Relaxed structures: R-3m Sb2Te3(0001) on P63mc CdSe(0001)A

4 cells of Sb2Te3(0001) on 4 of CdSe(0001)A, with [2-1-10] along [11-20]; the film is strained by +1.1% and +1.1% in the plane and −1.3% along its normal. The learned potential PET-MAD placed the film on the substrate, for up to three pairs of terminations. DFT then relaxed up to 6 Å on each side of the interface, with the rest of the substrate held and the rest of the film rigid, and the same atoms of each slab alone.

The strained slab of R-3m Sb2Te3(0001) alone (24 Sb and 36 Te atoms), relaxed in r2SCAN+rVV10:
60
Lattice="8.6569 0 0 -4.3285 7.4971 0 0 0 40.96" pbc="T T F"
Te 0 2.452 6.618
Te 4.33 2.451 6.617
Te -2.163 6.2 6.617
Te 2.166 6.201 6.615
Sb 2.164 3.704 8.288
Sb 6.494 3.705 8.287
Sb 0 7.454 8.289
Sb 4.33 7.454 8.288
Te 2.163 1.204 10.244
Te 6.493 1.207 10.242
Te -0.001 4.954 10.244
Te 4.329 4.953 10.245
Sb -0.002 2.453 12.191
Sb 4.326 2.453 12.191
Sb -2.166 6.201 12.191
Sb 2.162 6.201 12.191
Te 2.162 3.702 13.87
Te 6.491 3.702 13.87
Te -0.002 7.451 13.87
Te 4.327 7.451 13.87
Te 2.162 1.204 16.846
Te 6.491 1.204 16.846
Te -0.002 4.952 16.846
Te 4.327 4.952 16.846
Sb -0.002 2.453 18.525
Sb 4.326 2.453 18.525
Sb -2.166 6.201 18.525
Sb 2.162 6.201 18.525
Te 2.162 3.702 20.478
Te 6.491 3.702 20.478
Te -0.002 7.451 20.478
Te 4.326 7.451 20.478
Sb 2.162 1.203 22.431
Sb 6.491 1.203 22.431
Sb -0.002 4.952 22.431
Sb 4.326 4.952 22.431
Te -0.002 2.453 24.111
Te 4.327 2.453 24.111
Te -2.166 6.201 24.111
Te 2.162 6.201 24.111
Te 2.162 3.703 27.086
Te 6.491 3.703 27.086
Te -0.002 7.451 27.086
Te 4.327 7.451 27.086
Sb 2.162 1.203 28.765
Sb 6.491 1.203 28.765
Sb -0.002 4.952 28.765
Sb 4.326 4.952 28.765
Te -0.003 2.453 30.712
Te 4.325 2.453 30.712
Te -2.167 6.201 30.712
Te 2.161 6.201 30.712
Sb 2.161 3.703 32.669
Sb 6.49 3.703 32.669
Sb -0.003 7.452 32.669
Sb 4.325 7.452 32.669
Te 2.164 1.204 34.345
Te 6.492 1.204 34.345
Te 0 4.952 34.345
Te 4.328 4.952 34.345

The interface (28 Cd, 24 Sb, 28 Se and 36 Te atoms), relaxed in r2SCAN+rVV10:
116
Lattice="8.6569 0 0 -4.3285 7.4971 0 0 0 67.2" pbc="T T F"
Se 2.164 1.189 7.057
Se -0.056 5.033 7.06
Se 4.388 5.036 7.062
Cd 0.44 2.755 8.142
Cd 3.894 2.754 8.136
Cd 2.164 5.75 8.135
Cd -2.161 6.254 8.146
Se -0.002 2.505 10.734
Se 4.327 2.504 10.732
Se 2.164 6.253 10.73
Se -2.165 6.254 10.804
Cd 2.163 1.253 11.624
Cd 6.491 1.254 11.618
Cd -0.002 5.006 11.624
Cd 4.331 5.004 11.624
Se 2.164 1.25 14.273
Se 6.493 1.25 14.273
Se 0 4.998 14.273
Se 4.329 4.998 14.273
Cd 0 2.499 15.145
Cd 4.329 2.499 15.145
Cd -2.164 6.248 15.145
Cd 2.164 6.248 15.145
Se 0 2.499 17.797
Se 4.329 2.499 17.797
Se -2.164 6.248 17.797
Se 2.164 6.248 17.797
Cd 2.164 1.25 18.669
Cd 6.493 1.25 18.669
Cd 0 4.998 18.669
Cd 4.329 4.998 18.669
Se 2.164 1.25 21.322
Se 6.493 1.25 21.322
Se 0 4.998 21.322
Se 4.329 4.998 21.322
Cd 0 2.499 22.194
Cd 4.329 2.499 22.194
Cd -2.164 6.248 22.194
Cd 2.164 6.248 22.194
Se 0 2.499 24.846
Se 4.329 2.499 24.846
Se -2.164 6.248 24.846
Se 2.164 6.248 24.846
Cd 2.171 1.256 25.633
Cd 6.482 1.256 25.628
Cd 4.326 4.989 25.632
Cd -0.003 4.999 25.917
Se 6.385 1.305 28.246
Se 4.327 4.863 28.249
Se 2.274 1.306 28.251
Se -0.001 4.991 28.661
Cd 0.002 2.3 29.208
Cd -2.328 6.333 29.204
Cd 2.33 6.335 29.207
Cd 4.332 2.489 29.316
Se 4.331 7.485 30.717
Te 4.322 2.487 32.338
Te 0.005 2.603 32.552
Te -2.077 6.181 32.558
Te 2.064 6.168 32.551
Sb 2.19 1.233 34.187
Sb 6.496 1.231 34.158
Sb 0 4.982 34.225
Sb 4.342 4.959 34.187
Te 4.324 7.484 36.027
Te 4.326 0.042 36.189
Te 2.216 3.702 36.193
Te 6.442 3.707 36.189
Sb 0.01 2.477 38.124
Sb 4.338 2.477 38.124
Sb -2.154 6.226 38.124
Sb 2.174 6.226 38.124
Te 2.175 1.228 39.803
Te 6.503 1.228 39.803
Te 0.01 4.976 39.803
Te 4.339 4.976 39.803
Te 2.175 3.727 42.778
Te 6.503 3.727 42.778
Te 0.011 7.475 42.778
Te 4.339 7.475 42.778
Sb 0.01 2.477 44.458
Sb 4.339 2.477 44.458
Sb -2.154 6.226 44.458
Sb 2.174 6.226 44.458
Te 2.174 1.228 46.411
Te 6.503 1.228 46.411
Te 0.01 4.976 46.411
Te 4.339 4.976 46.411
Sb 2.174 3.727 48.364
Sb 6.503 3.727 48.364
Sb 0.01 7.475 48.364
Sb 4.338 7.475 48.364
Te 0.01 2.477 50.043
Te 4.339 2.477 50.043
Te -2.154 6.226 50.043
Te 2.174 6.226 50.043
Te 2.175 1.228 53.018
Te 6.503 1.228 53.018
Te 0.011 4.976 53.018
Te 4.339 4.976 53.018
Sb 2.174 3.727 54.698
Sb 6.503 3.727 54.698
Sb 0.01 7.475 54.698
Sb 4.338 7.475 54.698
Te 0.009 2.478 56.645
Te 4.338 2.478 56.645
Te -2.155 6.226 56.645
Te 2.174 6.226 56.645
Sb 2.175 1.229 58.602
Sb 6.503 1.229 58.602
Sb 0.01 4.977 58.602
Sb 4.339 4.977 58.602
Te 2.175 3.725 60.277
Te 6.504 3.725 60.277
Te 0.011 7.474 60.277
Te 4.34 7.474 60.277
